Relaxed structures from a DFT study of these cases:
- MoCl5 adsorbed on a full inhibitor layer of butanethiol (bound by BuSH → C4H9S* + ½ H2; 5.7 per nm²) on bare Ru(0001)
- the reaction MoCl5 → MoCl4* + Cl* at a full inhibitor layer of butanethiol (bound by BuSH → C4H9S* + ½ H2; 5.7 per nm²) on bare Ru(0001)
- the reaction [C4H9S]* + MoCl5 → Cl* + [C4H9S]MoCl4 at a full inhibitor layer of butanethiol (bound by BuSH → C4H9S* + ½ H2; 5.7 per nm²) on bare Ru(0001)
- MoCl5 adsorbed on a full inhibitor layer of butanethiol (bound by BuSH → C4H9S* + ½ H2; 5.7 per nm²), less one molecule per cell, on bare Ru(0001)
- the reaction MoCl5 → MoCl5* (between the inhibitors) at a full inhibitor layer of butanethiol (bound by BuSH → C4H9S* + ½ H2; 5.7 per nm²), less one molecule per cell, on bare Ru(0001)
- the reaction [C4H9S]* + MoCl5 → Cl* + [C4H9S]MoCl4 at a full inhibitor layer of butanethiol (bound by BuSH → C4H9S* + ½ H2; 5.7 per nm²), less one molecule per cell, on bare Ru(0001)

They can include metastable forms and reference structures, such as a clean host or a free molecule. Learned potentials proposed many of the starting structures, and made any amorphous part.

A slab (C36Cl5H81MoRu100S9, net moment 1.7 μB), relaxed in r2SCAN+rVV10 with the first 50 atoms held:
232
Lattice="13.485 0 0 -6.7425 11.6784 0 0 0 32.5" pbc="T T F"
Ru 0 1.557 6
Ru 2.697 1.557 6
Ru 5.394 1.557 6
Ru 8.091 1.557 6
Ru 10.788 1.557 6
Ru -1.349 3.893 6
Ru 1.348 3.893 6
Ru 4.045 3.893 6
Ru 6.742 3.893 6
Ru 9.439 3.893 6
Ru -2.697 6.229 6
Ru 0 6.229 6
Ru 2.697 6.229 6
Ru 5.394 6.229 6
Ru 8.091 6.229 6
Ru -4.046 8.564 6
Ru -1.349 8.564 6
Ru 1.348 8.564 6
Ru 4.045 8.564 6
Ru 6.742 8.564 6
Ru -5.394 10.9 6
Ru -2.697 10.9 6
Ru 0 10.9 6
Ru 2.697 10.9 6
Ru 5.394 10.9 6
Ru 1.348 0.779 8.126
Ru 4.045 0.779 8.126
Ru 6.742 0.779 8.126
Ru 9.439 0.779 8.126
Ru 12.136 0.779 8.126
Ru 0 3.114 8.126
Ru 2.697 3.114 8.126
Ru 5.394 3.114 8.126
Ru 8.091 3.114 8.126
Ru 10.788 3.114 8.126
Ru -1.349 5.45 8.126
Ru 1.348 5.45 8.126
Ru 4.045 5.45 8.126
Ru 6.742 5.45 8.126
Ru 9.439 5.45 8.126
Ru -2.697 7.786 8.126
Ru 0 7.786 8.126
Ru 2.697 7.786 8.126
Ru 5.394 7.786 8.126
Ru 8.091 7.786 8.126
Ru -4.046 10.121 8.126
Ru -1.349 10.121 8.126
Ru 1.348 10.121 8.126
Ru 4.045 10.121 8.126
Ru 6.742 10.121 8.126
Ru 2.693 1.569 10.245
Ru 5.388 1.557 10.237
Ru 8.087 1.553 10.235
Ru 10.784 1.557 10.238
Ru -1.36 3.893 10.241
Ru 6.735 3.901 10.247
Ru -2.707 6.238 10.221
Ru -0.006 6.223 10.227
Ru 8.09 6.229 10.246
Ru -4.053 8.573 10.241
Ru -1.348 8.556 10.243
Ru 1.352 8.557 10.246
Ru 4.052 8.561 10.237
Ru -2.706 10.903 10.243
Ru 0.005 10.905 10.244
Ru 2.701 10.899 10.231
Ru 0.011 1.552 10.251
Ru 1.36 3.883 10.251
Ru 4.041 3.896 10.261
Ru 9.443 3.894 10.251
Ru 2.697 6.229 10.262
Ru 5.399 6.237 10.256
Ru 6.737 8.571 10.266
Ru -5.392 10.905 10.262
Ru 5.398 10.897 10.258
Ru 1.352 0.791 12.337
Ru 4.045 0.773 12.301
Ru 6.775 0.776 12.312
Ru 9.427 0.762 12.29
Ru 12.125 0.778 12.309
Ru -0.002 3.135 12.311
Ru 5.406 3.099 12.316
Ru 10.779 3.111 12.315
Ru 8.072 3.153 12.302
Ru -1.358 5.445 12.285
Ru 4.039 5.426 12.333
Ru 9.416 5.433 12.32
Ru 1.324 5.469 12.309
Ru 6.752 5.464 12.29
Ru -2.684 7.749 12.303
Ru 0.006 7.798 12.317
Ru 2.695 7.768 12.319
Ru 5.427 7.768 12.348
Ru 8.077 7.773 12.324
Ru -4.022 10.121 12.33
Ru -1.337 10.114 12.304
Ru 1.337 10.128 12.314
Ru 4.042 10.112 12.319
Ru 2.7 3.144 12.361
Ru 6.748 10.18 12.355
S 5.388 1.491 14.022
S 10.686 1.524 14.041
S -4.023 8.501 14.007
S 4.031 8.54 14.007
S -0.175 4.651 14.06
S 0.032 9.31 14.055
S 3.59 4.254 14.311
S 8.584 4.394 14.257
S -5.86 11.34 14.308
H 7.345 6.3 15.125
H -0.423 1.527 15.152
H 6.42 4.802 15.32
C 7.412 5.251 15.425
H 2.262 6.011 15.356
H 8.848 1.126 15.482
H -1.963 4.074 15.49
C 0.02 0.65 15.62
C 9.921 1.094 15.678
H 3.825 1.833 15.742
H 1.676 4.385 15.727
C -0.967 4.463 15.707
C 2.569 5.006 15.656
H 10.223 0.054 15.838
C 4.82 1.382 15.765
C -4.384 8.438 15.804
C 3.991 8.63 15.838
H 5.869 9.638 15.755
H 1.17 8.39 15.923
H 8.041 8.695 15.861
C 0.314 9.066 15.857
H 12.706 0.018 16.018
H 4.706 0.312 15.959
H -1.663 6.467 15.988
H -4.254 7.39 16.085
H 3.289 9.437 16.067
H -0.386 3.695 16.224
H 3.568 7.685 16.185
H -0.57 8.539 16.221
H -3.574 10.372 16.232
H -0.246 11.087 16.21
H 1.698 1.789 16.322
H 5.961 7.983 16.326
H 1.479 10.816 16.259
C 5.373 8.903 16.398
H 5.742 3.144 16.544
C -1.006 5.751 16.498
H -0.007 6.198 16.524
H 6.762 1.717 16.641
H 9.968 3.009 16.617
C 0.519 10.391 16.563
C 1.011 1.025 16.711
H -2.51 9.04 16.675
C -3.556 9.366 16.665
C 10.32 1.994 16.822
C 5.73 2.071 16.757
C 7.99 5.086 16.826
H 9.057 5.343 16.8
H 11.407 2.04 16.904
H 4.217 5.603 16.923
H 1.629 0.157 16.969
C 3.321 4.971 16.974
H 7.944 4.03 17.119
H 3.677 3.951 17.157
H 7.332 6.992 17.56
H -0.264 2.422 17.756
C 5.31 9.402 17.84
H -2.492 5.074 17.908
C -1.483 5.499 17.928
H 6.237 5.677 17.923
C 7.299 5.945 17.877
H 4.682 10.303 17.87
H 8.655 1.378 18.036
C 0.322 1.525 17.978
H 2.131 6.446 17.996
H -5.146 9.792 18.041
C 9.739 1.504 18.145
H 1.511 4.815 18.12
C 2.437 5.403 18.141
C -4.13 9.388 18.082
C 0.444 10.279 18.085
C 5.245 1.82 18.183
H 4.173 2.042 18.242
H 6.301 9.729 18.167
H -0.395 0.771 18.318
H -2.103 7.532 18.346
H 1.596 8.453 18.318
H 10.141 0.51 18.374
H 5.337 0.754 18.406
H -0.848 4.734 18.39
H -0.52 9.842 18.358
H 3.845 7.932 18.493
H -4.242 8.364 18.456
H 2.541 9.933 18.487
H 0.451 11.288 18.508
C 1.574 9.475 18.703
H -3.144 11.214 18.69
H 2.017 2.6 18.787
C -1.462 6.76 18.777
H -0.449 7.166 18.847
C 4.788 8.367 18.824
H 5.511 7.56 18.945
C 1.3 1.836 19.098
H 9.619 3.445 19.098
H 5.856 3.706 19.05
C -3.306 10.2 19.063
H 7.064 2.429 19.202
C 5.991 2.637 19.225
H 8.996 6.078 19.218
H -2.329 9.745 19.236
C 10.041 2.457 19.293
C 7.932 5.824 19.256
H 1.861 0.946 19.39
H 11.118 2.569 19.432
C 3.114 5.238 19.495
H 4.05 5.798 19.542
H 7.85 4.81 19.648
H 3.344 4.189 19.691
H -1.813 6.568 19.792
H 4.636 8.807 19.809
H 1.477 9.414 19.788
H 0.785 2.203 19.989
H 7.464 6.503 19.97
H -3.814 10.267 20.025
H 9.634 2.091 20.236
H 5.632 2.418 20.232
H 2.475 5.591 20.305
Cl 5.148 11.511 20.612
Cl 7.356 9.167 21.064
Cl 2.092 0.153 22.234
Mo 6.68 11.131 22.27
Cl -0.705 1.477 23.247
Cl 6.021 9.907 24.014

A slab (C36Cl5H81MoRu100S9, net moment 1.8 μB), relaxed in r2SCAN+rVV10 with the first 50 atoms held:
232
Lattice="13.485 0 0 -6.7425 11.6784 0 0 0 32.5" pbc="T T F"
Ru 0 1.557 6
Ru 2.697 1.557 6
Ru 5.394 1.557 6
Ru 8.091 1.557 6
Ru 10.788 1.557 6
Ru -1.349 3.893 6
Ru 1.348 3.893 6
Ru 4.045 3.893 6
Ru 6.742 3.893 6
Ru 9.439 3.893 6
Ru -2.697 6.229 6
Ru 0 6.229 6
Ru 2.697 6.229 6
Ru 5.394 6.229 6
Ru 8.091 6.229 6
Ru -4.046 8.564 6
Ru -1.349 8.564 6
Ru 1.348 8.564 6
Ru 4.045 8.564 6
Ru 6.742 8.564 6
Ru -5.394 10.9 6
Ru -2.697 10.9 6
Ru 0 10.9 6
Ru 2.697 10.9 6
Ru 5.394 10.9 6
Ru 1.348 0.779 8.126
Ru 4.045 0.779 8.126
Ru 6.742 0.779 8.126
Ru 9.439 0.779 8.126
Ru 12.136 0.779 8.126
Ru 0 3.114 8.126
Ru 2.697 3.114 8.126
Ru 5.394 3.114 8.126
Ru 8.091 3.114 8.126
Ru 10.788 3.114 8.126
Ru -1.349 5.45 8.126
Ru 1.348 5.45 8.126
Ru 4.045 5.45 8.126
Ru 6.742 5.45 8.126
Ru 9.439 5.45 8.126
Ru -2.697 7.786 8.126
Ru 0 7.786 8.126
Ru 2.697 7.786 8.126
Ru 5.394 7.786 8.126
Ru 8.091 7.786 8.126
Ru -4.046 10.121 8.126
Ru -1.349 10.121 8.126
Ru 1.348 10.121 8.126
Ru 4.045 10.121 8.126
Ru 6.742 10.121 8.126
Ru 8.094 1.549 10.24
Ru 5.39 1.555 10.238
Ru 10.785 1.556 10.236
Ru -1.355 3.891 10.244
Ru 6.727 3.904 10.246
Ru 9.455 3.892 10.246
Ru -2.7 6.232 10.225
Ru -0.003 6.223 10.232
Ru 5.393 6.238 10.236
Ru 8.084 6.228 10.24
Ru -4.05 8.571 10.236
Ru -1.343 8.554 10.243
Ru 4.054 8.566 10.236
Ru -2.707 10.903 10.242
Ru 0.008 10.903 10.241
Ru 2.703 10.901 10.228
Ru 0.012 1.557 10.267
Ru 2.689 1.569 10.25
Ru 1.362 3.885 10.262
Ru 4.039 3.894 10.26
Ru 2.696 6.228 10.26
Ru 1.355 8.554 10.253
Ru 6.737 8.566 10.264
Ru -5.394 10.908 10.259
Ru 5.397 10.9 10.254
Ru 1.353 0.78 12.346
Ru 4.042 0.765 12.302
Ru 6.778 0.765 12.305
Ru 9.428 0.76 12.296
Ru 12.12 0.777 12.316
Ru -0.01 3.133 12.326
Ru 5.397 3.087 12.318
Ru 8.071 3.126 12.285
Ru 10.785 3.119 12.315
Ru -1.339 5.432 12.28
Ru 4.047 5.419 12.322
Ru 6.779 5.442 12.309
Ru 9.427 5.445 12.309
Ru 1.307 5.486 12.324
Ru -2.675 7.75 12.3
Ru 0.006 7.814 12.324
Ru 2.701 7.765 12.328
Ru 5.43 7.768 12.336
Ru 8.088 7.782 12.32
Ru -4.022 10.115 12.325
Ru -1.343 10.111 12.297
Ru 1.347 10.123 12.312
Ru 4.046 10.099 12.309
Ru 6.74 10.172 12.345
Ru 2.693 3.141 12.366
S 5.408 1.455 14.014
S 10.659 1.575 14.044
S -4.008 8.497 14.006
S 4.073 8.562 14.024
S -0.102 4.707 14.13
S 8.132 4.682 14.113
S 0.043 9.344 14.076
S 3.643 4.24 14.291
S -5.869 11.28 14.294
H -0.359 1.512 15.145
H -1.649 6.251 15.151
H 2.547 6.116 15.37
H 7.309 6.519 15.37
H -2.057 4.563 15.496
C -1.246 5.295 15.497
C 0.047 0.612 15.605
H 8.84 1.452 15.563
H 6.331 5.071 15.628
C 7.353 5.455 15.608
C 9.911 1.299 15.714
C 2.753 5.085 15.669
H 1.202 8.097 15.723
H 4.26 10.178 15.734
C 4.993 1.307 15.794
H 1.805 4.561 15.789
C -4.234 8.451 15.824
C 0.34 8.766 15.801
C 4.166 9.092 15.788
H 10.081 0.237 15.907
H 3.982 1.717 15.864
H 6.214 8.526 15.898
H 12.711 0.015 16.014
H 4.949 0.232 15.984
H -0.536 8.161 16.049
H 8.193 8.676 15.971
H -4.043 7.415 16.113
H 1.875 1.543 16.189
H 3.2 8.842 16.228
H -3.543 10.435 16.193
H -2.316 9.2 16.448
H 5.967 3.092 16.455
C 5.328 8.479 16.541
H 6.97 1.649 16.573
C -3.377 9.429 16.593
H 1.446 10.454 16.554
C 1.081 0.952 16.665
C 5.952 2.029 16.716
H 11.56 2.293 16.672
H 9.187 5.379 16.721
H 5.126 7.421 16.728
C 10.485 2.166 16.816
H 10.039 3.163 16.763
C -0.562 5.408 16.84
H 4.564 5.449 16.781
H 0.253 6.135 16.789
C 0.553 9.873 16.815
H -0.291 10.571 16.79
C 3.58 4.996 16.939
C 8.122 5.17 16.881
H 1.548 0.038 17.049
H 8.049 4.107 17.131
H -0.103 4.452 17.109
H 3.768 3.943 17.176
H -0.076 2.587 17.424
H 5.984 10.213 17.639
H -1.99 6.788 17.677
C 0.48 1.735 17.826
H 7.695 7.074 17.78
H -2.377 5.098 17.943
C -1.549 5.814 17.931
H 2.743 6.733 17.881
C 5.579 9.218 17.859
C 7.61 6.015 18.046
C 2.891 5.672 18.12
C -3.734 9.381 18.079
H 10.761 0.579 18.234
C 10.229 1.536 18.184
C 5.532 1.845 18.172
H 1.891 5.248 18.248
H 6.539 5.827 18.183
H 1.501 8.546 18.22
C 0.688 9.281 18.22
H -4.809 9.56 18.201
H 3.548 9.899 18.188
H -0.251 1.109 18.346
H 9.163 1.291 18.27
H 4.475 2.114 18.28
H 2.213 2.93 18.314
H 5.593 0.783 18.423
H 6.357 8.696 18.423
H -3.555 8.375 18.475
H -0.225 8.72 18.451
H -3.181 11.414 18.542
C 4.333 9.357 18.718
C 1.526 2.238 18.807
H -1.886 10.241 18.796
C -2.962 10.403 18.892
H 6.257 3.727 18.956
H 3.936 8.378 19.001
H 7.427 2.409 19.066
C 6.366 2.658 19.147
H 1.851 10.888 19.106
H 2.111 1.414 19.219
H 9.416 5.986 19.241
C 10.651 2.418 19.35
H 11.708 2.681 19.277
C 8.353 5.756 19.346
C -0.912 5.873 19.313
H 4.67 5.968 19.332
H -0.075 6.574 19.335
C 0.943 10.317 19.305
H 10.077 3.347 19.371
C 3.672 5.533 19.418
H 0.116 11.025 19.384
H 1.068 2.761 19.649
H 8.265 4.711 19.65
H -0.528 4.892 19.604
H 4.537 9.901 19.64
H 3.788 4.481 19.69
H -3.227 10.34 19.947
H -1.632 6.186 20.071
H 6.063 2.474 20.179
H 3.171 6.038 20.245
H 7.968 6.377 20.154
H 10.506 1.906 20.302
H 1.066 9.843 20.279
Cl -6.244 11.09 20.364
Cl 5.755 7.627 21.51
Cl -4.6 8.58 21.632
Mo 6.766 9.594 22.019
Cl 4.647 10.623 22.257
Cl 7.309 10.053 24.137

A slab (C36H81Ru100S9), relaxed in r2SCAN+rVV10 with the first 50 atoms held:
226
Lattice="13.485 0 0 -6.7425 11.6784 0 0 0 27.5" pbc="T T F"
Ru 0 1.557 6
Ru 2.697 1.557 6
Ru 5.394 1.557 6
Ru 8.091 1.557 6
Ru 10.788 1.557 6
Ru -1.349 3.893 6
Ru 1.348 3.893 6
Ru 4.045 3.893 6
Ru 6.742 3.893 6
Ru 9.439 3.893 6
Ru -2.697 6.229 6
Ru 0 6.229 6
Ru 2.697 6.229 6
Ru 5.394 6.229 6
Ru 8.091 6.229 6
Ru -4.046 8.564 6
Ru -1.349 8.564 6
Ru 1.348 8.564 6
Ru 4.045 8.564 6
Ru 6.742 8.564 6
Ru -5.394 10.9 6
Ru -2.697 10.9 6
Ru 0 10.9 6
Ru 2.697 10.9 6
Ru 5.394 10.9 6
Ru 1.348 0.779 8.126
Ru 4.045 0.779 8.126
Ru 6.742 0.779 8.126
Ru 9.439 0.779 8.126
Ru 12.136 0.779 8.126
Ru 0 3.114 8.126
Ru 2.697 3.114 8.126
Ru 5.394 3.114 8.126
Ru 8.091 3.114 8.126
Ru 10.788 3.114 8.126
Ru -1.349 5.45 8.126
Ru 1.348 5.45 8.126
Ru 4.045 5.45 8.126
Ru 6.742 5.45 8.126
Ru 9.439 5.45 8.126
Ru -2.697 7.786 8.126
Ru 0 7.786 8.126
Ru 2.697 7.786 8.126
Ru 5.394 7.786 8.126
Ru 8.091 7.786 8.126
Ru -4.046 10.121 8.126
Ru -1.349 10.121 8.126
Ru 1.348 10.121 8.126
Ru 4.045 10.121 8.126
Ru 6.742 10.121 8.126
Ru 8.094 1.548 10.237
Ru 5.39 1.555 10.236
Ru 10.785 1.556 10.237
Ru -1.355 3.892 10.243
Ru 6.729 3.903 10.246
Ru 9.452 3.892 10.246
Ru -2.701 6.233 10.227
Ru -0.003 6.224 10.233
Ru 5.394 6.237 10.245
Ru 8.083 6.23 10.242
Ru -4.051 8.571 10.235
Ru -1.344 8.556 10.243
Ru 4.054 8.565 10.238
Ru -2.707 10.904 10.242
Ru 0.006 10.902 10.242
Ru 2.7 10.9 10.227
Ru 0.011 1.557 10.268
Ru 2.688 1.57 10.253
Ru 1.36 3.887 10.264
Ru 4.038 3.895 10.263
Ru 2.697 6.227 10.267
Ru 1.356 8.553 10.255
Ru 6.736 8.567 10.27
Ru -5.394 10.909 10.262
Ru 5.396 10.9 10.256
Ru 1.353 0.782 12.347
Ru 4.045 0.771 12.298
Ru 6.778 0.764 12.302
Ru 9.432 0.761 12.291
Ru 12.124 0.776 12.316
Ru -0.018 3.131 12.325
Ru 5.398 3.092 12.312
Ru 8.068 3.124 12.282
Ru 10.782 3.118 12.314
Ru -1.339 5.432 12.278
Ru 4.048 5.421 12.328
Ru 6.784 5.44 12.309
Ru 9.427 5.449 12.307
Ru 1.308 5.487 12.324
Ru -2.674 7.751 12.3
Ru 0.004 7.815 12.32
Ru 2.698 7.766 12.331
Ru 5.428 7.771 12.345
Ru 8.088 7.782 12.319
Ru -4.023 10.12 12.322
Ru -1.35 10.113 12.295
Ru 1.348 10.122 12.313
Ru 4.042 10.099 12.306
Ru 6.741 10.174 12.349
Ru 2.692 3.143 12.369
S 5.408 1.459 14.011
S 10.652 1.573 14.049
S -4.015 8.508 14.004
S 4.075 8.579 14.042
S 8.18 4.629 14.134
S -0.119 4.689 14.137
S 0.041 9.34 14.079
S 3.642 4.253 14.314
S -5.872 11.32 14.324
H -0.326 1.586 15.179
H -1.69 6.221 15.152
H 7.171 6.431 15.328
H -2.144 4.531 15.412
H 2.746 6.206 15.43
H 8.75 1.466 15.473
H 6.239 4.942 15.512
C -1.317 5.243 15.47
C 0.027 0.659 15.628
C 7.246 5.366 15.557
H 4.601 10.257 15.625
C 9.809 1.287 15.671
H 1.745 4.771 15.701
C 2.769 5.141 15.68
H 1.264 8.108 15.702
C 4.929 1.219 15.763
H 3.896 1.575 15.813
C -4.357 8.425 15.803
C 0.351 8.706 15.781
C 4.233 9.24 15.767
H 4.934 0.135 15.909
H 9.948 0.22 15.868
H 8.091 8.758 15.894
H 12.648 0.091 15.985
H -0.481 8.029 15.992
H 6.092 8.255 16.045
H 9.194 7.365 16.059
H 3.216 9.28 16.164
H -3.474 10.306 16.305
H 1.78 1.62 16.389
H 5.794 3.02 16.514
H 6.863 1.625 16.612
C 5.182 8.432 16.626
H -2.412 8.928 16.575
H 1.277 10.48 16.576
C 5.824 1.95 16.741
H 11.435 2.215 16.728
H 9.958 3.163 16.692
C -3.448 9.272 16.665
C 1.013 0.926 16.756
C 10.346 2.145 16.798
C -0.669 5.286 16.836
H 9.021 5.314 16.762
H 0.173 5.986 16.826
H 4.752 7.446 16.837
C 0.46 9.795 16.831
H -0.455 10.398 16.836
C 7.95 5.108 16.878
H 4.514 5.212 16.942
H 1.535 0 17.026
C 3.474 4.872 16.998
H 7.868 4.048 17.147
H -0.245 4.303 17.074
H 3.519 3.789 17.17
H -0.22 2.399 17.724
H -2.055 6.69 17.699
H 7.496 7.031 17.688
H 5.977 10.124 17.685
H -2.509 5.009 17.907
C -1.654 5.693 17.926
C 5.53 9.152 17.93
C 0.348 1.506 18.001
C 7.393 5.986 17.994
H 2.654 6.613 17.955
H 6.317 5.809 18.096
C -3.903 9.206 18.122
H 8.877 1.383 18.168
C 9.958 1.567 18.155
C 5.377 1.705 18.178
C 2.774 5.545 18.176
H 1.575 8.552 18.185
C 0.684 9.189 18.215
H -4.946 9.537 18.18
H 10.432 0.584 18.264
H 4.304 1.915 18.261
H 1.762 5.142 18.268
H 5.494 0.643 18.408
H -0.388 0.789 18.387
H -0.153 8.518 18.446
H 3.558 9.945 18.379
H -3.898 8.162 18.456
H 6.303 8.585 18.457
H 2.046 2.627 18.735
H -3.058 11.096 18.744
C 4.338 9.35 18.856
H 5.991 3.608 19.002
H -2.008 9.709 19.037
C 1.345 1.867 19.092
H 3.897 8.388 19.133
C -3.046 10.048 19.052
H 1.658 10.912 19.103
H 7.211 2.342 19.152
C 6.137 2.543 19.195
C 10.344 2.459 19.326
H 11.422 2.638 19.339
H 9.85 3.431 19.257
C -1.027 5.686 19.314
C 8.082 5.78 19.335
H 9.16 5.945 19.25
C 0.836 10.227 19.319
H 1.93 0.996 19.399
H -0.194 6.391 19.375
H -0.069 10.828 19.427
C 3.512 5.37 19.496
H 4.51 5.816 19.456
H -0.633 4.694 19.555
H 3.637 4.312 19.738
H 7.932 4.766 19.709
H 4.625 9.862 19.777
H 0.848 2.266 19.979
H -1.751 5.952 20.087
H 7.699 6.472 20.089
H -3.399 9.997 20.084
H 5.802 2.339 20.214
H 10.067 2.012 20.283
H 2.972 5.839 20.321
H 1.039 9.755 20.282

A slab (C36H81Ru100S9), relaxed in r2SCAN+rVV10 with the first 50 atoms held:
226
Lattice="13.485 0 0 -6.7425 11.6784 0 0 0 27.5" pbc="T T F"
Ru 0 1.557 6
Ru 2.697 1.557 6
Ru 5.394 1.557 6
Ru 8.091 1.557 6
Ru 10.788 1.557 6
Ru -1.349 3.893 6
Ru 1.348 3.893 6
Ru 4.045 3.893 6
Ru 6.742 3.893 6
Ru 9.439 3.893 6
Ru -2.697 6.229 6
Ru 0 6.229 6
Ru 2.697 6.229 6
Ru 5.394 6.229 6
Ru 8.091 6.229 6
Ru -4.046 8.564 6
Ru -1.349 8.564 6
Ru 1.348 8.564 6
Ru 4.045 8.564 6
Ru 6.742 8.564 6
Ru -5.394 10.9 6
Ru -2.697 10.9 6
Ru 0 10.9 6
Ru 2.697 10.9 6
Ru 5.394 10.9 6
Ru 1.348 0.779 8.126
Ru 4.045 0.779 8.126
Ru 6.742 0.779 8.126
Ru 9.439 0.779 8.126
Ru 12.136 0.779 8.126
Ru 0 3.114 8.126
Ru 2.697 3.114 8.126
Ru 5.394 3.114 8.126
Ru 8.091 3.114 8.126
Ru 10.788 3.114 8.126
Ru -1.349 5.45 8.126
Ru 1.348 5.45 8.126
Ru 4.045 5.45 8.126
Ru 6.742 5.45 8.126
Ru 9.439 5.45 8.126
Ru -2.697 7.786 8.126
Ru 0 7.786 8.126
Ru 2.697 7.786 8.126
Ru 5.394 7.786 8.126
Ru 8.091 7.786 8.126
Ru -4.046 10.121 8.126
Ru -1.349 10.121 8.126
Ru 1.348 10.121 8.126
Ru 4.045 10.121 8.126
Ru 6.742 10.121 8.126
Ru 0.015 1.553 10.248
Ru 2.703 1.554 10.228
Ru 5.389 1.551 10.229
Ru 8.069 1.558 10.236
Ru 10.775 1.563 10.244
Ru -1.348 3.898 10.232
Ru 1.349 3.884 10.241
Ru 0.004 6.234 10.231
Ru 2.703 6.237 10.242
Ru 5.405 6.233 10.243
Ru 8.094 6.231 10.241
Ru -4.048 8.558 10.228
Ru 1.36 8.575 10.233
Ru 4.051 8.563 10.222
Ru -2.693 10.887 10.247
Ru 4.05 3.89 10.252
Ru 6.741 3.89 10.255
Ru 9.437 3.893 10.252
Ru -2.704 6.26 10.273
Ru -1.359 8.547 10.263
Ru 6.727 8.58 10.27
Ru -5.396 10.903 10.259
Ru 0.002 10.899 10.25
Ru 2.707 10.889 10.263
Ru 5.376 10.881 10.279
Ru 6.756 0.738 12.347
Ru 1.371 0.766 12.323
Ru 4.067 0.786 12.293
Ru 9.41 0.775 12.288
Ru 12.149 0.787 12.281
Ru 0.002 3.109 12.293
Ru 2.692 3.117 12.314
Ru 5.405 3.121 12.329
Ru 8.103 3.141 12.316
Ru 10.793 3.12 12.298
Ru -1.329 5.426 12.284
Ru 4.041 5.404 12.318
Ru 9.38 5.43 12.326
Ru 1.372 5.476 12.304
Ru 6.724 5.461 12.28
Ru 5.433 7.746 12.337
Ru 0.006 7.792 12.314
Ru 2.659 7.786 12.306
Ru 8.061 7.762 12.307
Ru -4.023 10.145 12.315
Ru -1.31 10.134 12.28
Ru 1.3 10.12 12.285
Ru 6.761 10.173 12.352
Ru -2.627 7.768 12.569
Ru 4.022 10.177 12.584
S -1.249 3.92 14.041
S 4.027 8.354 13.997
S -4.228 8.556 14.018
S 10.587 0.214 14.136
S 5.378 1.541 14.091
S 2.751 4.61 14.11
S 8.716 4.257 14.292
S -1.091 7.519 14.322
S -5.847 11.424 14.363
H -0.797 9.902 14.881
H 6.945 5.779 15.067
H -0.775 1.348 15.177
H 6.529 4.071 15.261
H 3.421 1.586 15.448
C 7.329 4.804 15.394
H -2.646 11.64 15.372
C 0.183 0.976 15.545
C 4.347 1.01 15.547
H 0.9 1.804 15.515
C -0.958 8.98 15.452
H 2.215 10.802 15.48
H -0.128 5.293 15.597
C -0.731 4.393 15.739
C 3.04 11.472 15.733
H 4.215 3.685 15.751
C 3.59 4.579 15.769
H 4.255 5.445 15.791
H -3.417 7.279 15.839
H 8.296 7.345 15.795
C -4.281 7.946 15.762
C 3.853 8.25 15.818
H 8.453 1.464 15.955
H 3.45 7.254 16.009
H -1.914 9.054 15.973
H -0.09 3.585 16.089
H 3.08 8.967 16.087
H 1.085 9.193 16.078
H 5.632 9.403 16.16
H -2.565 5.375 16.266
H 3.791 10.933 16.316
H 0.404 7.627 16.43
H 5.842 7.686 16.393
C 0.176 8.702 16.434
C 9.29 1.006 16.494
H 10.079 1.765 16.542
C 5.142 8.511 16.567
H -3.568 9.804 16.616
C -1.881 4.635 16.692
H 11.018 3.718 16.81
C 7.822 4.823 16.835
H 1.896 5.411 16.799
C 0.057 0.41 16.947
C 5.031 1.232 16.879
H 5.446 2.246 16.926
H 1.989 3.663 16.856
C 2.596 4.574 16.914
C -4.278 9.003 16.85
H -5.258 9.483 16.901
H 6.068 11.271 16.949
H 5.884 0.55 16.973
H 8.332 3.878 17.044
H 8.577 5.604 16.967
H -5.729 11.651 17.259
H 12.178 1.925 17.641
H 6.124 5.93 17.555
H 5.969 4.201 17.697
C 6.679 5.023 17.822
H 1.364 11.489 17.828
H 3.593 0.032 17.928
C 8.88 0.583 17.903
H 3.232 1.74 17.938
H -0.959 6.121 17.944
C -0.128 9.121 17.867
H -0.37 10.19 17.902
C 4.054 1.019 18.032
C -0.368 1.463 17.965
H 0.377 2.268 17.975
C -1.357 5.104 18.048
H -2.985 7.792 18.056
C 4.858 8.679 18.059
C -3.92 8.35 18.184
H -1.032 8.6 18.202
H 4.233 9.569 18.199
H 7.489 2.185 18.326
H -0.507 4.477 18.34
C 3.262 4.657 18.285
H 9.738 0.106 18.393
H 4.001 3.856 18.38
H 3.824 5.595 18.355
H 8.806 7.598 18.419
H 4.25 7.835 18.407
H 1.932 9.328 18.516
H 6.718 9.643 18.595
C 8.377 1.727 18.766
H 1.243 7.734 18.806
H 6.722 7.895 18.82
C 1.021 8.805 18.814
H 9.139 2.504 18.862
H 10.175 5.605 18.855
C 6.111 8.794 18.91
C -2.413 5.056 19.144
H -2.915 9.977 19.202
H 10.773 4.023 19.343
C 7.109 5.102 19.281
C -3.774 9.32 19.347
H 12.192 0.118 19.392
C 12.955 0.9 19.37
C 4.706 1.145 19.401
H 1.742 3.602 19.417
C 2.267 4.562 19.433
H 1.514 5.35 19.37
H 5.501 0.405 19.526
H 5.159 2.132 19.535
H 7.797 5.933 19.452
H -4.66 9.95 19.457
H 7.619 4.19 19.596
H 0.405 0.457 19.726
H 8.113 1.388 19.77
H 0.791 9.093 19.843
H 6.247 5.248 19.937
H 5.869 8.93 19.966
H -0.825 1.674 20.082
H -2.044 5.482 20.08
H 3.981 0.997 20.205
H -3.626 8.785 20.288
H 2.767 4.65 20.4
